Relaxed structures: Fm-3m Co2FeAl(100) on Pnma CaZrO3(010)

2 cells of Co2FeAl(100) on 1 of CaZrO3(010), with [010] along [001]; the film is strained by +2.2% and −1.3% in the plane and −0.5% along its normal. The learned potential PET-MAD placed the film on the substrate, for up to three pairs of terminations. DFT then relaxed up to 6 Å on each side of the interface, with the rest of the substrate held and the rest of the film rigid, and the same atoms of each slab alone.

The interface (10 Al, 10 Ca, 20 Co, 10 Fe, 30 O and 10 Zr atoms), relaxed in r2SCAN+rVV10:
90
Lattice="5.572 0 0 0 5.7655 0 0 0 46.08" pbc="T T F"
O 3.321 2.58 6.648
O 5.037 5.459 6.648
Ca 2.929 0.346 6.827
Ca 5.432 3.229 6.828
O 1.045 1.763 8.168
O 1.741 4.645 8.166
Zr 0.021 0.01 8.583
Zr 2.767 2.892 8.583
O 3.823 1.065 9.007
O 4.538 3.946 9.004
O 0.596 0.247 10.626
Ca 5.514 2.579 10.631
O 2.19 3.131 10.626
Ca 2.843 5.461 10.632
O 3.882 1.151 12.156
O 4.475 4.034 12.156
Zr 0 0 12.61
Zr 2.786 2.883 12.61
O 1.096 1.732 13.064
O 1.69 4.615 13.064
Ca 2.711 0.302 14.61
O 3.383 2.644 14.61
Ca 0.075 3.185 14.61
O 4.975 5.527 14.61
O 1.096 1.732 16.155
O 1.69 4.615 16.155
Zr 0 0 16.609
Zr 2.786 2.883 16.609
O 3.882 1.151 17.063
O 4.475 4.034 17.063
O 0.597 0.239 18.609
Ca 5.497 2.581 18.609
O 2.189 3.122 18.609
Ca 2.861 5.464 18.609
O 4.46 4.038 20.138
O 3.866 1.141 20.162
Zr 2.773 2.87 20.6
Zr 0 5.762 20.599
O 1.06 1.756 21.019
O 1.68 4.615 21.081
O 3.379 2.686 22.602
Ca 0.067 3.179 22.606
O 4.968 5.504 22.601
Ca 2.728 0.232 22.654
O 1.198 1.59 23.955
O 1.529 4.46 24.194
Zr 0.001 0.059 24.557
Zr 2.753 2.852 24.567
O 3.904 1.169 24.898
O 4.358 4.104 24.993
Al 4.197 4.216 26.811
Fe 4.13 1.328 26.908
Fe 1.406 4.291 26.887
Al 1.359 1.362 27.001
Co 2.792 2.811 28.179
Co 5.541 2.815 28.227
Co 2.786 5.652 28.232
Co 5.52 5.667 28.197
Fe 1.376 1.356 29.693
Al 4.16 1.361 29.667
Al 1.37 4.233 29.674
Fe 4.161 4.234 29.689
Co 2.768 2.795 31.056
Co 5.552 2.793 31.064
Co 2.768 5.679 31.061
Co 5.551 5.681 31.055
Al 1.374 1.354 32.477
Fe 4.16 1.354 32.477
Fe 1.374 4.237 32.477
Al 4.16 4.237 32.477
Co 2.767 2.796 33.881
Co 5.553 2.796 33.881
Co 2.767 5.678 33.881
Co 5.553 5.678 33.881
Fe 1.374 1.354 35.285
Al 4.16 1.354 35.285
Al 1.374 4.237 35.285
Fe 4.16 4.237 35.285
Co 2.767 2.796 36.689
Co 5.553 2.796 36.689
Co 2.767 5.678 36.689
Co 5.553 5.678 36.689
Al 1.374 1.354 38.093
Fe 4.16 1.354 38.093
Fe 1.374 4.237 38.093
Al 4.16 4.237 38.093
Co 2.767 2.796 39.497
Co 5.553 2.796 39.497
Co 2.767 5.678 39.497
Co 5.553 5.678 39.497

The strained slab of Fm-3m Co2FeAl(100) alone (10 Al, 20 Co and 10 Fe atoms), relaxed in r2SCAN+rVV10:
40
Lattice="5.572 0 0 0 5.7655 0 0 0 25.92" pbc="T T F"
Al 1.303 1.355 6.614
Al 4.089 4.237 6.614
Fe 4.09 1.355 6.706
Fe 1.304 4.237 6.706
Co 2.696 2.796 7.965
Co 5.482 2.796 7.965
Co 2.696 5.679 7.965
Co 5.482 5.679 7.965
Fe 1.304 1.355 9.465
Al 4.09 1.355 9.451
Al 1.304 4.237 9.451
Fe 4.09 4.237 9.465
Co 2.696 2.796 10.837
Co 5.482 2.796 10.837
Co 2.696 5.679 10.837
Co 5.482 5.679 10.837
Al 1.304 1.355 12.258
Fe 4.09 1.355 12.258
Fe 1.304 4.237 12.258
Al 4.09 4.237 12.258
Co 2.696 2.796 13.662
Co 5.482 2.796 13.662
Co 2.696 5.679 13.662
Co 5.482 5.679 13.662
Fe 1.304 1.355 15.066
Al 4.09 1.355 15.066
Al 1.304 4.237 15.066
Fe 4.09 4.237 15.066
Co 2.696 2.796 16.47
Co 5.482 2.796 16.47
Co 2.696 5.679 16.47
Co 5.482 5.679 16.47
Al 1.304 1.355 17.874
Fe 4.09 1.355 17.874
Fe 1.304 4.237 17.874
Al 4.09 4.237 17.874
Co 2.696 2.796 19.278
Co 5.482 2.796 19.278
Co 2.696 5.679 19.278
Co 5.482 5.679 19.278

The interface (10 Al, 10 Ca, 20 Co, 10 Fe, 30 O and 10 Zr atoms), relaxed in r2SCAN+rVV10:
90
Lattice="5.572 0 0 0 5.7655 0 0 0 46.08" pbc="T T F"
O 3.321 2.58 6.706
O 5.037 5.459 6.706
Ca 2.929 0.346 6.885
Ca 5.432 3.229 6.886
O 1.045 1.763 8.226
O 1.741 4.645 8.224
Zr 0.021 0.01 8.641
Zr 2.767 2.892 8.641
O 3.823 1.065 9.065
O 4.538 3.946 9.062
O 0.596 0.247 10.684
Ca 5.514 2.579 10.69
O 2.19 3.131 10.684
Ca 2.843 5.461 10.69
O 3.882 1.151 12.214
O 4.475 4.034 12.214
Zr 0 0 12.668
Zr 2.786 2.883 12.668
O 1.096 1.732 13.122
O 1.69 4.615 13.122
Ca 2.711 0.302 14.668
O 3.383 2.644 14.668
Ca 0.075 3.185 14.668
O 4.975 5.527 14.668
O 1.096 1.732 16.213
O 1.69 4.615 16.213
Zr 0 0 16.667
Zr 2.786 2.883 16.667
O 3.882 1.151 17.121
O 4.475 4.034 17.121
O 0.597 0.239 18.667
Ca 5.497 2.581 18.667
O 2.189 3.122 18.667
Ca 2.861 5.464 18.667
O 3.889 1.148 20.204
O 4.468 4.031 20.204
Zr 2.779 2.866 20.663
Zr 0.007 5.749 20.662
O 1.089 1.724 21.153
O 1.696 4.607 21.154
O 3.357 2.637 22.65
O 5.001 5.52 22.65
Ca 2.717 0.266 22.731
Ca 0.069 3.149 22.73
O 1.156 1.62 24.363
O 1.63 4.503 24.366
Zr 2.842 2.868 24.653
Zr 5.516 5.752 24.653
O 3.77 1.016 24.842
O 4.588 3.899 24.842
Co 1.317 1.439 26.526
Co 1.47 4.322 26.525
Co 4.143 1.316 26.661
Co 4.216 4.198 26.661
Fe 0.028 2.793 27.989
Al 2.768 2.806 27.985
Al 0.019 5.689 27.985
Fe 2.759 5.676 27.989
Co 1.397 1.359 29.39
Co 4.178 1.362 29.372
Co 1.39 4.242 29.39
Co 4.18 4.245 29.372
Fe 2.789 2.801 30.789
Al 5.567 2.801 30.793
Al 2.791 5.684 30.793
Fe 5.57 5.684 30.789
Co 1.393 1.36 32.191
Co 4.179 1.36 32.191
Co 1.393 4.242 32.191
Co 4.179 4.242 32.191
Fe 0 2.801 33.595
Al 2.786 2.801 33.595
Al 0 5.684 33.595
Fe 2.786 5.684 33.595
Co 1.393 1.36 34.999
Co 4.179 1.36 34.999
Co 1.393 4.242 34.999
Co 4.179 4.242 34.999
Al 0 2.801 36.403
Fe 2.786 2.801 36.403
Fe 0 5.684 36.403
Al 2.786 5.684 36.403
Co 1.393 1.36 37.807
Co 4.179 1.36 37.807
Co 1.393 4.242 37.807
Co 4.179 4.242 37.807
Fe 0 2.801 39.211
Al 2.786 2.801 39.211
Al 0 5.684 39.211
Fe 2.786 5.684 39.211

The strained slab of Fm-3m Co2FeAl(100) alone (10 Al, 20 Co and 10 Fe atoms), relaxed in r2SCAN+rVV10:
40
Lattice="5.572 0 0 0 5.7655 0 0 0 25.92" pbc="T T F"
Co 1.394 1.324 6.536
Co 4.18 1.325 6.536
Co 1.394 4.207 6.536
Co 4.18 4.207 6.536
Al 2.786 2.766 8.032
Al 0.001 5.648 8.032
Fe 0.001 2.766 8.071
Fe 2.787 5.649 8.071
Co 1.393 1.324 9.438
Co 4.18 1.324 9.438
Co 1.394 4.207 9.438
Co 4.179 4.207 9.438
Al 0.001 2.766 10.871
Fe 2.786 2.766 10.862
Fe 0.001 5.648 10.862
Al 2.786 5.649 10.871
Co 1.393 1.324 12.258
Co 4.179 1.324 12.258
Co 1.393 4.207 12.258
Co 4.179 4.207 12.258
Fe 0.001 2.766 13.662
Al 2.786 2.766 13.662
Al 0.001 5.648 13.662
Fe 2.786 5.648 13.662
Co 1.393 1.324 15.066
Co 4.179 1.324 15.066
Co 1.393 4.207 15.066
Co 4.179 4.207 15.066
Al 0.001 2.766 16.47
Fe 2.786 2.766 16.47
Fe 0.001 5.648 16.47
Al 2.786 5.648 16.47
Co 1.393 1.324 17.874
Co 4.179 1.324 17.874
Co 1.393 4.207 17.874
Co 4.179 4.207 17.874
Fe 0.001 2.766 19.278
Al 2.786 2.766 19.278
Al 0.001 5.648 19.278
Fe 2.786 5.648 19.278

The interface (10 Al, 10 Ca, 20 Co, 10 Fe, 30 O and 10 Zr atoms), relaxed in r2SCAN+rVV10:
90
Lattice="5.572 0 0 0 5.7655 0 0 0 46.08" pbc="T T F"
O 3.847 1.101 6.61
O 4.512 3.982 6.608
Zr 5.446 0.007 7.033
Zr 2.91 2.891 7.033
O 1.19 1.575 7.389
O 1.596 4.459 7.389
Ca 2.647 0.253 8.828
Ca 0.138 3.135 8.83
O 3.409 2.646 8.945
O 4.949 5.529 8.945
O 1.104 1.714 10.469
O 1.682 4.597 10.469
Zr 2.782 2.864 10.953
Zr 0.004 5.747 10.954
O 3.882 1.151 11.397
O 4.475 4.034 11.397
O 0.597 0.239 12.942
Ca 5.497 2.581 12.942
O 2.189 3.122 12.942
Ca 2.861 5.464 12.942
O 3.882 1.151 14.488
O 4.475 4.034 14.488
Zr 0 0 14.942
Zr 2.786 2.883 14.942
O 1.096 1.732 15.396
O 1.69 4.615 15.396
Ca 2.711 0.302 16.942
O 3.383 2.644 16.942
Ca 0.075 3.185 16.942
O 4.975 5.527 16.942
O 1.096 1.732 18.487
O 1.69 4.615 18.487
Zr 0 0 18.941
Zr 2.786 2.883 18.941
O 3.882 1.151 19.395
O 4.475 4.034 19.395
O 0.589 0.243 20.94
Ca 5.513 2.583 20.907
O 2.193 3.126 20.939
Ca 2.841 5.468 20.906
O 3.847 1.117 22.468
O 4.505 4.002 22.464
Zr 5.536 0.025 22.961
Zr 2.816 2.91 22.956
O 1.12 1.703 23.407
O 1.659 4.586 23.408
Ca 2.732 0.388 24.734
Ca 0.051 3.267 24.741
O 3.469 2.577 24.891
O 4.882 5.452 24.897
Co 3.788 2.522 26.853
Co 4.489 5.357 26.86
Co 1.264 5.363 27.141
Co 1.456 2.455 27.153
Al 2.814 0.962 28.451
Fe 5.532 1.085 28.461
Al 5.497 3.844 28.457
Fe 2.766 3.983 28.455
Co 1.374 2.485 29.856
Co 4.122 2.477 29.855
Co 1.354 5.371 29.857
Co 4.175 5.357 29.858
Fe 2.753 1.038 31.27
Al 5.543 1.052 31.278
Al 2.753 3.932 31.278
Fe 5.545 3.92 31.27
Co 1.362 2.484 32.675
Co 4.148 2.484 32.675
Co 1.362 5.366 32.675
Co 4.148 5.366 32.675
Al 2.755 1.042 34.08
Fe 5.541 1.042 34.08
Fe 2.755 3.925 34.08
Al 5.541 3.925 34.08
Co 1.362 2.484 35.483
Co 4.148 2.484 35.483
Co 1.362 5.366 35.483
Co 4.148 5.366 35.483
Fe 2.755 1.042 36.888
Al 5.541 1.042 36.888
Al 2.755 3.925 36.888
Fe 5.541 3.925 36.888
Co 1.362 2.484 38.292
Co 4.148 2.484 38.292
Co 1.362 5.366 38.292
Co 4.148 5.366 38.292
Al 2.755 1.042 39.696
Fe 5.541 1.042 39.696
Fe 2.755 3.925 39.696
Al 5.541 3.925 39.696
